Relaxed crystal structures

SnSiO2F4 (P-1), relaxed in r2SCAN+rVV10:
{"group": "P-1", "cell": {"a": 5.25, "b": 5.349, "c": 6.453, "alpha": 76.95, "beta": 102.73, "gamma": 92.91}, "sites": [["Sn", "2i", 0.178, 0.0687, 0.2147], ["Si", "2i", 0.6675, 0.5796, 0.1741], ["O", "2i", 0.1133, 0.1686, 0.873], ["O", "2i", 0.5771, 0.6473, 0.8782], ["F", "2i", 0.257, 0.0005, 0.523], ["F", "2i", 0.7329, 0.5083, 0.4354], ["F", "2i", 0.9104, 0.3585, 0.1753], ["F", "2i", 0.4251, 0.7984, 0.1776]]}

SnGeO2F4 (P-1), relaxed in r2SCAN+rVV10:
{"group": "P-1", "cell": {"a": 5.428, "b": 5.482, "c": 6.495, "alpha": 76.98, "beta": 102.72, "gamma": 92.68}, "sites": [["Sn", "2i", 0.1773, 0.0693, 0.2133], ["Ge", "2i", 0.6709, 0.5789, 0.1825], ["O", "2i", 0.107, 0.1623, 0.8735], ["O", "2i", 0.5807, 0.653, 0.8726], ["F", "2i", 0.255, 0.9977, 0.5201], ["F", "2i", 0.7409, 0.5057, 0.4617], ["F", "2i", 0.9201, 0.3474, 0.1814], ["F", "2i", 0.4204, 0.8083, 0.1849]]}

PbSnO2F4 (P-1), relaxed in r2SCAN:
{"group": "P-1", "cell": {"a": 5.804, "b": 5.731, "c": 7.171, "alpha": 69.08, "beta": 105.27, "gamma": 94.2}, "sites": [["Sn", "2i", 0.1883, 0.0405, 0.1951], ["Pb", "2i", 0.695, 0.5146, 0.2361], ["O", "2i", 0.0821, 0.1839, 0.8733], ["O", "2i", 0.6011, 0.6652, 0.8714], ["F", "2i", 0.269, 0.9014, 0.4974], ["F", "2i", 0.7831, 0.5569, 0.516], ["F", "2i", 0.9374, 0.2709, 0.1933], ["F", "2i", 0.431, 0.8176, 0.1842]]}

SnMoO4F2 (P-1), relaxed in r2SCAN+rVV10:
{"group": "P-1", "cell": {"a": 5.409, "b": 5.432, "c": 6.876, "alpha": 78.52, "beta": 100.95, "gamma": 89.68}, "sites": [["Sn", "2i", 0.1723, 0.0705, 0.2091], ["Mo", "2i", 0.6716, 0.5739, 0.2006], ["O", "2i", 0.1159, 0.1591, 0.8862], ["O", "2i", 0.579, 0.6505, 0.8772], ["O", "2i", 0.9173, 0.3455, 0.1986], ["O", "2i", 0.4285, 0.803, 0.2041], ["F", "2i", 0.2478, 0.9999, 0.4994], ["F", "2i", 0.7475, 0.5077, 0.4788]]}

Sn(SeO4)F2 (P4/n), relaxed in r2SCAN+rVV10:
{"group": "P4/n", "origin": 2, "cell": {"a": 6.554, "c": 6.484}, "sites": [["Sn", "2c", 0.25, 0.25, 0.1506], ["Se", "2a", 0.25, 0.75, 0], ["O", "8g", 0.3201, 0.5629, 0.1543], ["F", "2c", 0.25, 0.25, 0.441], ["F", "2c", 0.25, 0.25, 0.8568]]}

TiSnO2F4 (P-1), relaxed in r2SCAN+rVV10:
{"group": "P-1", "cell": {"a": 5.507, "b": 5.533, "c": 6.613, "alpha": 77.26, "beta": 102.38, "gamma": 92.87}, "sites": [["Sn", "2i", 0.1739, 0.0735, 0.204], ["Ti", "2i", 0.6684, 0.5681, 0.2033], ["O", "2i", 0.1045, 0.1632, 0.8731], ["O", "2i", 0.5827, 0.6524, 0.8666], ["F", "2i", 0.2501, 0.9956, 0.5059], ["F", "2i", 0.7469, 0.5087, 0.482], ["F", "2i", 0.9191, 0.3402, 0.1881], ["F", "2i", 0.4233, 0.8156, 0.1899]]}

SnGeO2F4 (C2/m), relaxed in r2SCAN+rVV10:
{"group": "C2/m", "cell": {"a": 12.399, "b": 3.976, "c": 7.521, "beta": 89.9}, "sites": [["Sn", "4i", 0.1084, 0, 0.1224], ["Ge", "4i", 0.0894, 0, 0.6255], ["O", "4i", 0.9387, 0, 0.1348], ["O", "4i", 0.935, 0, 0.6159], ["F", "4i", 0.2614, 0, 0.1193], ["F", "4i", 0.2283, 0, 0.6273], ["F", "4i", 0.596, 0, 0.1347], ["F", "4i", 0.5872, 0, 0.6236]]}

SnGeO2F4 (P-1), relaxed in r2SCAN+rVV10:
{"group": "P-1", "cell": {"a": 6.502, "b": 4.057, "c": 7.498, "alpha": 89.91, "beta": 90.03, "gamma": 72.4}, "sites": [["Sn", "2i", 0.2158, 0.9061, 0.1232], ["Ge", "2i", 0.1767, 0.9711, 0.6255], ["O", "2i", 0.8774, 0.0568, 0.1352], ["O", "2i", 0.8702, 0.0667, 0.6151], ["F", "2i", 0.5215, 0.7455, 0.121], ["F", "2i", 0.4519, 0.7767, 0.627], ["F", "2i", 0.1942, 0.4139, 0.1334], ["F", "2i", 0.1723, 0.4132, 0.6228]]}

SnGeO2F4 (P-1), relaxed in r2SCAN+rVV10:
{"group": "P-1", "cell": {"a": 5.22, "b": 5.25, "c": 5.452, "alpha": 53.82, "beta": 53.81, "gamma": 58.27}, "sites": [["Sn", "1a", 0, 0, 0], ["Ge", "1h", 0.5, 0.5, 0.5], ["O", "2i", 0.1266, 0.4012, 0.734], ["F", "2i", 0.7332, 0.117, 0.4088], ["F", "2i", 0.4092, 0.74, 0.1118]]}

SnGeO2F4 (P21/c), relaxed in r2SCAN+rVV10:
{"group": "P2_1/n", "cell": {"a": 5.27, "b": 9.279, "c": 7.228, "beta": 92.96}, "sites": [["Sn", "4e", 0.2569, 0.0686, 0.127], ["Ge", "4e", 0.1492, 0.0822, 0.6386], ["O", "4e", 0.9325, 0.9225, 0.1227], ["O", "4e", 0.895, 0.936, 0.6161], ["F", "4e", 0.3424, 0.2788, 0.1322], ["F", "4e", 0.3544, 0.2286, 0.6387], ["F", "4e", 0.4341, 0.8874, 0.0604], ["F", "4e", 0.4113, 0.9483, 0.6741]]}

GeOF2 (Pnma), relaxed in r2SCAN+rVV10:
{"group": "Pnma", "cell": {"a": 5.772, "b": 3.602, "c": 8.593}, "sites": [["Ge", "4c", 0.1847, 0.25, 0.0532], ["O", "4c", 0.4042, 0.25, 0.559], ["F", "4c", 0.3217, 0.25, 0.2314], ["F", "4c", 0.3962, 0.25, 0.9138]]}
